Relaxed structures: P63/mmc NiAs(10-11) on Fd-3m ZnAl2S4(111)

4 cells of NiAs(10-11) on 2 of ZnAl2S4(111), with [1-210] along [1-10]; the film is strained by +3.8% and −1.8% in the plane and −0.6% along its normal. The learned potential PET-MAD placed the film on the substrate, for up to three pairs of terminations. DFT then relaxed up to 6 Å on each side of the interface, with the rest of the substrate held and the rest of the film rigid, and the same atoms of each slab alone.

The interface (32 Al, 40 As, 40 Ni, 64 S and 16 Zn atoms), relaxed in r2SCAN+rVV10:
192
Lattice="-3.5291 6.1126 0 -10.5874 -6.1126 0 0 0 48" pbc="T T F"
Al -7.093 4.054 6.609
S -12.106 -2.916 7.331
Zn -3.343 2.145 7.254
S -8.985 -2.914 7.376
S -10.545 -0.215 7.379
S -3.549 -0.081 7.49
Zn -10.836 1.893 7.473
S -8.785 3.069 7.498
S -5.378 3.071 7.489
S -7.033 0.005 7.599
S -3.549 6.099 7.553
Al -10.546 -4.05 8.732
Al -12.31 -0.998 8.732
Al -8.848 -1.034 8.773
Al -5.424 -0.991 8.964
Al -7.098 1.902 8.962
Al -5.151 5.176 8.955
S -10.593 -2.041 10.133
S -7.049 4.075 10.098
S -8.965 -5.177 10.244
S -7.094 -1.911 10.299
S -8.733 0.922 10.302
S -5.387 0.963 10.306
S -1.633 0.988 10.271
S -3.49 4.203 10.272
Zn -7.117 -4.108 11.06
Zn -3.49 2.06 11.075
Al -7.058 0 11.752
Al 0 0 11.752
Zn -10.587 -2.038 12.472
Zn -3.529 -2.037 12.472
S -10.587 -4.225 13.245
S -12.482 -0.944 13.245
S -8.693 -0.944 13.245
S -5.423 -0.944 13.245
S -1.635 -0.944 13.245
S -7.058 1.888 13.245
S -7.058 -4.075 13.351
S -3.529 2.037 13.351
Al -8.823 -5.094 14.633
Al -7.058 -2.038 14.633
Al -8.823 1.019 14.633
Al -5.294 1.019 14.633
Al -1.765 1.019 14.633
Al -3.529 4.075 14.633
S -7.058 0 15.915
S 0 0 15.915
S -8.693 -3.131 16.021
S -5.423 -3.131 16.021
S -10.587 0.15 16.021
S -3.529 0.15 16.021
S -5.164 2.981 16.021
S -1.894 2.981 16.021
Zn -10.587 -2.038 16.794
Zn -3.529 -2.037 16.794
Al -7.058 -4.075 17.515
Al -3.529 2.037 17.515
Zn -7.058 0 18.235
Zn 0 0 18.235
S -8.693 -5.019 19.008
S -7.058 -2.188 19.008
S -8.953 1.094 19.008
S -5.164 1.094 19.008
S -1.894 1.094 19.008
S -3.529 3.925 19.008
S -10.587 -2.038 19.114
S -3.529 -2.037 19.114
Al -8.823 -3.056 20.396
Al -5.294 -3.056 20.396
Al -10.587 0 20.396
Al -3.529 0 20.396
Al -5.294 3.056 20.396
Al -1.765 3.056 20.396
S -7.058 -4.075 21.678
S -3.529 2.037 21.678
S -10.587 -3.925 21.784
S -12.222 -1.094 21.784
S -8.953 -1.094 21.784
S -5.164 -1.094 21.784
S -1.894 -1.094 21.784
S -7.058 2.187 21.784
Zn -7.058 0 22.557
Zn 0 0 22.557
Al -10.587 -2.038 23.278
Al -3.529 -2.037 23.278
Zn -7.08 -4.088 23.995
Zn -3.548 2.027 23.996
S -5.169 -2.984 24.712
S -12.237 -2.989 24.766
S -8.996 -3.024 24.791
S -10.646 -0.166 24.791
S -3.495 -0.152 24.788
S -7.042 0.009 24.844
S -5.409 3.162 24.788
S -10.568 -6.101 24.913
Al -8.866 -1.043 26.062
Al -5.253 -1.038 26.103
Al -7.055 2.082 26.103
Al -10.676 -4.091 26.203
Al -12.41 -1.087 26.203
Al -1.741 -1.005 26.279
S -7.051 -1.964 27.341
S -8.756 0.988 27.341
S -3.571 -2.061 27.493
S -5.432 0.94 27.533
S -10.575 -2.03 27.575
S -1.581 0.937 27.613
S -3.509 4.276 27.613
S -8.826 -5.095 27.775
Zn -3.462 2.077 27.928
Zn -6.909 -3.988 28.509
Al -7.327 -0.155 28.638
Ni -10.099 -3.804 29.343
Ni -11.874 -0.729 29.343
Ni -3.768 -2.175 29.723
Ni -5.565 0.863 29.855
As -1.89 -1.09 30.441
As -8.267 -2.725 30.526
As -10.024 0.317 30.526
As -3.583 2.008 30.476
As -9.65 -5.57 30.843
Ni -5.991 -3.458 30.806
As -11.456 -2.538 30.822
Ni -7.724 -0.384 30.881
Ni -1.369 1.199 30.932
Ni -3.176 4.33 30.932
As -5.413 -1.143 30.954
As -7.227 1.998 30.955
Ni -3.478 0.051 31.888
Ni -5.225 3.077 31.888
Ni -7.858 -4.535 32.14
Ni -9.619 -1.478 32.142
As -5.95 -3.434 33.17
As -7.709 -0.375 33.218
As -1.597 1.111 33.199
As -3.367 4.176 33.199
Ni -9.843 -5.682 33.272
Ni -11.609 -2.626 33.25
Ni -5.343 -1.07 33.353
Ni -7.128 2.023 33.354
As -2.993 -1.727 33.486
As -4.814 1.297 33.539
As -9.254 -3.302 33.597
As -11.017 -0.249 33.597
Ni -7.27 -2.165 34.697
Ni -1.109 -0.639 34.704
Ni -9.04 0.9 34.697
Ni -2.886 2.41 34.682
As -9.747 -5.625 35.749
As -11.511 -2.569 35.749
As -5.335 -1.041 35.749
As -7.1 2.016 35.749
Ni -9.18 -3.262 35.981
Ni -3.004 -1.734 35.981
Ni -10.945 -0.206 35.981
Ni -4.769 1.323 35.981
As -6.847 -3.952 36.212
As -8.611 -0.896 36.212
As -2.436 0.632 36.212
As -4.2 3.689 36.212
Ni -11.108 -4.374 37.209
Ni -4.932 -2.846 37.209
Ni -12.873 -1.318 37.209
Ni -6.697 0.21 37.209
As -9.179 -3.26 38.435
As -3.003 -1.732 38.435
As -10.944 -0.204 38.435
As -4.768 1.324 38.435
Ni -6.806 -3.927 38.636
Ni -8.571 -0.871 38.636
Ni -2.395 0.657 38.636
Ni -4.159 3.714 38.636
As -6.209 -1.546 38.719
As -0.033 -0.017 38.719
As -7.974 1.511 38.719
As -1.798 3.039 38.719
Ni -8.795 -5.076 39.961
Ni -10.56 -2.02 39.961
Ni -4.384 -0.492 39.961
Ni -6.148 2.565 39.961
As -6.878 -3.97 41.049
Ni -6.434 -1.676 40.951
As -8.643 -0.914 41.049
Ni -0.258 -0.148 40.951
As -2.467 0.614 41.049
Ni -8.199 1.38 40.951
Ni -2.023 2.909 40.951
As -4.231 3.67 41.049
As -10.361 -3.942 41.455
As -4.185 -2.414 41.455
As -12.125 -0.886 41.455
As -5.949 0.642 41.455

The strained slab of P63/mmc NiAs(10-11) alone (40 As and 40 Ni atoms), relaxed in r2SCAN+rVV10:
80
Lattice="-3.5291 6.1126 0 -10.5874 -6.1126 0 0 0 25.6" pbc="T T F"
Ni -3.645 -2.103 7.087
Ni -9.841 -3.505 7.199
Ni -11.486 -0.659 7.194
As -3.373 2.128 7.177
As -7.892 -2.501 7.297
As -1.754 -1.012 7.323
As -9.642 0.528 7.298
Ni -5.265 1.035 7.481
As -9.678 -5.588 7.903
Ni -5.818 -3.36 7.946
As -5.353 -1.09 8.048
Ni -7.537 -0.276 7.968
Ni -1.347 1.19 7.951
As -7.148 2.022 8.046
Ni -3.173 4.351 7.951
As -11.616 -2.631 8.157
Ni -7.798 -4.503 9.025
Ni -9.57 -1.45 8.995
Ni -3.389 0.06 9.001
Ni -5.171 3.147 9.002
As -5.96 -3.441 10.26
As -7.747 -0.397 10.263
As -1.558 1.123 10.251
As -3.335 4.202 10.251
Ni -9.772 -5.642 10.357
Ni -5.332 -1.069 10.427
Ni -7.121 2.029 10.426
Ni -11.517 -2.574 10.473
As -9.157 -3.253 10.573
As -2.958 -1.708 10.573
As -10.925 -0.191 10.573
As -4.762 1.326 10.563
Ni -2.869 2.418 11.733
Ni -7.258 -2.155 11.763
Ni -1.064 -0.614 11.781
Ni -9.024 0.904 11.764
As -9.727 -5.615 12.816
As -11.492 -2.559 12.816
As -5.316 -1.031 12.816
As -7.08 2.025 12.816
Ni -9.161 -3.252 13.048
Ni -2.985 -1.724 13.048
Ni -10.925 -0.196 13.048
Ni -4.749 1.332 13.048
As -6.828 -3.942 13.28
As -8.592 -0.886 13.28
As -2.416 0.642 13.28
As -4.181 3.699 13.28
Ni -11.089 -4.364 14.277
Ni -4.913 -2.836 14.277
Ni -12.853 -1.308 14.277
Ni -6.677 0.22 14.277
As -9.16 -3.25 15.502
As -2.984 -1.722 15.502
As -10.924 -0.194 15.502
As -4.748 1.334 15.502
Ni -6.787 -3.917 15.703
Ni -8.552 -0.861 15.703
Ni -2.376 0.667 15.703
Ni -4.14 3.723 15.703
As -6.19 -1.536 15.787
As -0.014 -0.007 15.787
As -7.954 1.521 15.787
As -1.778 3.049 15.787
Ni -8.776 -5.066 17.028
Ni -10.54 -2.01 17.028
Ni -4.364 -0.482 17.028
Ni -6.129 2.575 17.028
Ni -6.415 -1.666 18.018
Ni -0.239 -0.138 18.018
Ni -8.179 1.39 18.018
Ni -2.003 2.918 18.018
As -6.859 -3.96 18.116
As -8.623 -0.904 18.116
As -2.447 0.624 18.116
As -4.212 3.68 18.116
As -10.341 -3.932 18.523
As -4.165 -2.404 18.523
As -12.106 -0.876 18.523
As -5.93 0.652 18.523

The interface (32 Al, 40 As, 40 Ni, 64 S and 16 Zn atoms), relaxed in r2SCAN+rVV10:
192
Lattice="-3.5291 6.1126 0 -10.5874 -6.1126 0 0 0 48" pbc="T T F"
Al -7.093 4.054 6.557
Zn -3.343 2.145 7.202
S -12.106 -2.916 7.28
S -8.985 -2.914 7.324
S -10.545 -0.215 7.327
S -3.549 -0.081 7.438
Zn -10.836 1.893 7.421
S -8.785 3.069 7.446
S -5.378 3.071 7.438
S -7.033 0.005 7.547
S -3.549 6.099 7.501
Al -10.546 -4.05 8.68
Al -12.31 -0.998 8.68
Al -8.848 -1.034 8.721
Al -5.424 -0.991 8.912
Al -7.098 1.902 8.91
Al -5.151 5.176 8.903
S -7.049 4.075 10.046
S -10.593 -2.041 10.081
S -8.965 -5.177 10.193
S -7.094 -1.911 10.247
S -1.633 0.988 10.22
S -3.49 4.203 10.22
S -8.733 0.922 10.25
S -5.387 0.963 10.255
Zn -7.117 -4.108 11.008
Zn -3.49 2.06 11.023
Al -7.058 0 11.7
Al 0 0 11.7
Zn -10.587 -2.038 12.42
Zn -3.529 -2.037 12.42
S -10.587 -4.225 13.193
S -12.482 -0.944 13.193
S -8.693 -0.944 13.193
S -5.423 -0.944 13.193
S -1.635 -0.944 13.193
S -7.058 1.888 13.193
S -7.058 -4.075 13.3
S -3.529 2.037 13.3
Al -8.823 -5.094 14.581
Al -7.058 -2.038 14.581
Al -8.823 1.019 14.581
Al -5.294 1.019 14.581
Al -1.765 1.019 14.581
Al -3.529 4.075 14.581
S -7.058 0 15.863
S 0 0 15.863
S -8.693 -3.131 15.969
S -5.423 -3.131 15.969
S -10.587 0.15 15.969
S -3.529 0.15 15.969
S -5.164 2.981 15.969
S -1.894 2.981 15.969
Zn -10.587 -2.038 16.742
Zn -3.529 -2.037 16.742
Al -7.058 -4.075 17.463
Al -3.529 2.037 17.463
Zn -7.058 0 18.183
Zn 0 0 18.183
S -8.693 -5.019 18.956
S -7.058 -2.188 18.956
S -8.953 1.094 18.956
S -5.164 1.094 18.956
S -1.894 1.094 18.956
S -3.529 3.925 18.956
S -10.587 -2.038 19.062
S -3.529 -2.037 19.062
Al -8.823 -3.056 20.344
Al -5.294 -3.056 20.344
Al -10.587 0 20.344
Al -3.529 0 20.344
Al -5.294 3.056 20.344
Al -1.765 3.056 20.344
S -7.058 -4.075 21.626
S -3.529 2.037 21.626
S -10.587 -3.925 21.732
S -12.222 -1.094 21.732
S -8.953 -1.094 21.732
S -5.164 -1.094 21.732
S -1.894 -1.094 21.732
S -7.058 2.187 21.732
Zn -7.058 0 22.505
Zn 0 0 22.505
Al -10.587 -2.038 23.226
Al -3.529 -2.037 23.226
Zn -7.087 -4.092 23.931
Zn -3.519 2.044 23.94
S -5.171 -2.986 24.616
S -8.992 -3.031 24.725
S -10.65 -0.159 24.725
S -3.458 -0.133 24.708
S -5.373 3.184 24.708
S -12.234 -2.988 24.792
S -7.031 0.015 24.76
S -10.575 -6.105 24.984
Al -5.21 -1.057 26.002
Al -8.828 -1.022 25.965
Al -7.049 2.128 26.002
Al -10.625 -4.052 26.255
Al -12.351 -1.063 26.255
Al -1.783 -1.03 26.269
S -7.05 -1.953 27.256
S -8.746 0.983 27.256
S -5.406 0.954 27.311
S -3.557 -2.054 27.394
S -10.545 -2.013 27.48
S -8.858 -5.114 27.722
S -1.597 0.955 27.704
S -3.5 4.252 27.704
Zn -3.542 2.03 27.95
Zn -6.923 -3.997 28.434
Al -7.101 -0.025 28.479
As -9.662 -5.578 29.964
As -11.463 -2.543 29.961
Ni -1.406 1.14 30.083
Ni -3.245 4.325 30.083
As -5.349 -1.062 30.197
As -7.123 2.011 30.197
As -8.069 -2.589 30.523
As -9.806 0.419 30.523
Ni -5.86 -3.384 30.601
As -1.943 -1.122 30.56
As -3.656 1.964 30.56
Ni -7.62 -0.324 30.71
Ni -9.991 -3.702 31.417
Ni -11.73 -0.688 31.417
Ni -3.793 -2.19 31.621
Ni -5.543 0.875 31.607
As -1.353 1.245 32.53
As -3.128 4.318 32.53
As -5.732 -3.309 32.851
Ni -8.091 -2.627 32.924
Ni -1.893 -1.093 32.92
As -7.445 -0.224 32.931
Ni -9.849 0.419 32.924
Ni -3.643 1.972 32.914
As -8.671 -5.006 33.078
As -10.448 -1.957 33.064
As -4.24 -0.409 33.154
As -6.004 2.645 33.154
Ni -10.56 -6.097 34.192
Ni -12.335 -3.047 34.2
Ni -6.182 -1.551 34.339
Ni -7.963 1.534 34.339
As -8.125 -2.653 35.323
As -1.949 -1.125 35.323
As -9.89 0.403 35.323
As -3.714 1.932 35.323
Ni -8.691 -5.018 35.555
Ni -10.455 -1.962 35.555
Ni -4.279 -0.434 35.555
Ni -6.044 2.623 35.555
As -11.024 -4.327 35.787
As -4.848 -2.799 35.787
As -12.789 -1.271 35.787
As -6.613 0.257 35.787
Ni -6.783 -3.917 36.868
Ni -8.548 -0.861 36.868
Ni -2.372 0.667 36.868
Ni -4.137 3.724 36.868
As -8.689 -5.015 37.989
As -10.453 -1.959 37.989
As -4.277 -0.43 37.989
As -6.042 2.626 37.989
Ni -11.037 -4.335 38.162
Ni -4.861 -2.807 38.162
Ni -12.801 -1.279 38.162
Ni -6.625 0.249 38.162
As -7.249 -2.148 38.353
As -1.073 -0.62 38.353
As -9.014 0.908 38.353
As -2.838 2.436 38.353
Ni -9.107 -3.215 39.547
Ni -2.931 -1.687 39.547
Ni -10.872 -0.158 39.547
Ni -4.696 1.37 39.547
As -11.095 -4.369 40.525
As -12.86 -1.313 40.525
As -6.684 0.215 40.525
As -8.448 3.272 40.525
Ni -7.15 -2.094 40.684
Ni -8.915 0.963 40.684
Ni -2.739 2.491 40.684
Ni -4.503 5.547 40.684
As -7.515 -4.339 41.235
As -9.28 -1.283 41.235
As -3.104 0.245 41.235
As -4.869 3.301 41.235
Ni -11.181 -2.381 41.498
Ni -5.005 -0.853 41.498
Ni -12.945 0.675 41.498
Ni -6.769 2.203 41.498

The strained slab of P63/mmc NiAs(10-11) alone (40 As and 40 Ni atoms), relaxed in r2SCAN+rVV10:
80
Lattice="-3.5291 6.1126 0 -10.5874 -6.1126 0 0 0 25.6" pbc="T T F"
As -11.598 -2.62 7.127
As -5.425 -1.095 7.115
As -13.357 0.435 7.119
As -7.176 1.966 7.13
As -8.095 -2.639 7.472
As -1.924 -1.111 7.469
As -9.86 0.418 7.48
As -3.68 1.949 7.481
Ni -7.654 -0.35 7.643
Ni -1.471 1.18 7.628
Ni -9.415 2.712 7.629
Ni -3.251 4.246 7.645
Ni -9.991 -3.727 8.579
Ni -11.755 -0.679 8.579
Ni -5.579 0.85 8.579
Ni -7.342 3.91 8.579
As -1.269 1.305 9.849
Ni -8.031 -2.59 9.904
As -7.432 -0.215 9.86
Ni -9.788 0.454 9.906
Ni -3.619 1.994 9.908
As -9.208 2.831 9.85
As -3.017 4.366 9.862
Ni -5.374 5.032 9.903
As -8.621 -4.978 10.123
As -10.387 -1.924 10.122
As -4.207 -0.393 10.125
As -5.978 2.66 10.119
Ni -12.31 -3.038 11.347
Ni -7.902 1.552 11.347
Ni -10.552 -6.091 11.35
Ni -6.138 -1.51 11.35
As -8.072 -2.623 12.373
As -1.896 -1.095 12.373
As -9.836 0.433 12.373
As -3.66 1.961 12.373
Ni -10.402 -1.932 12.605
Ni -4.226 -0.404 12.605
Ni -12.166 1.124 12.605
Ni -5.99 2.652 12.605
As -10.97 -4.298 12.836
As -12.735 -1.242 12.836
As -6.559 0.287 12.836
As -8.324 3.343 12.836
Ni -8.494 -0.831 13.918
Ni -2.318 0.697 13.918
Ni -10.259 2.225 13.918
Ni -4.083 3.753 13.918
As -8.635 -4.985 15.039
As -10.4 -1.929 15.039
As -4.224 -0.401 15.039
As -5.988 2.655 15.039
Ni -10.983 -4.305 15.211
Ni -12.748 -1.249 15.211
Ni -6.572 0.279 15.211
Ni -8.336 3.335 15.211
As -7.195 -2.119 15.402
As -8.96 0.938 15.402
As -2.784 2.466 15.402
As -4.549 5.522 15.402
Ni -9.053 -3.185 16.596
Ni -2.877 -1.657 16.596
Ni -10.818 -0.129 16.596
Ni -4.642 1.399 16.596
As -11.041 -4.34 17.575
As -12.806 -1.283 17.575
As -6.63 0.245 17.575
As -8.395 3.301 17.575
Ni -7.097 -2.064 17.733
Ni -8.861 0.992 17.733
Ni -2.685 2.52 17.733
Ni -4.45 5.577 17.733
As -9.226 -1.254 18.284
As -3.05 0.275 18.284
As -10.991 1.803 18.284
As -4.815 3.331 18.284
Ni -11.127 -2.351 18.547
Ni -4.951 -0.823 18.547
Ni -12.892 0.705 18.547
Ni -6.716 2.233 18.547
